Relaxed crystal structures

In2S3 (R-3m), relaxed in HSE06+D3:
{"group": "R-3m", "cell": {"a": 3.77, "c": 26.119}, "sites": [["In", "6c", 0, 0, 0.4006], ["S", "3a", 0, 0, 0], ["S", "6c", 0, 0, 0.2199]]}

Al2S3 (R-3m), relaxed in HSE06+D3:
{"group": "R-3m", "cell": {"a": 3.437, "c": 25.649}, "sites": [["Al", "6c", 0, 0, 0.3979], ["S", "3a", 0, 0, 0], ["S", "6c", 0, 0, 0.2254]]}

Ga2Se3 (R-3m), relaxed in HSE06+D3:
{"group": "R-3m", "cell": {"a": 3.671, "c": 26.622}, "sites": [["Ga", "6c", 0, 0, 0.3991], ["Se", "3a", 0, 0, 0], ["Se", "6c", 0, 0, 0.2213]]}

Al2Se3 (R-3m), relaxed in HSE06+D3:
{"group": "R-3m", "cell": {"a": 3.616, "c": 26.891}, "sites": [["Al", "6c", 0, 0, 0.398], ["Se", "3a", 0, 0, 0], ["Se", "6c", 0, 0, 0.2234]]}
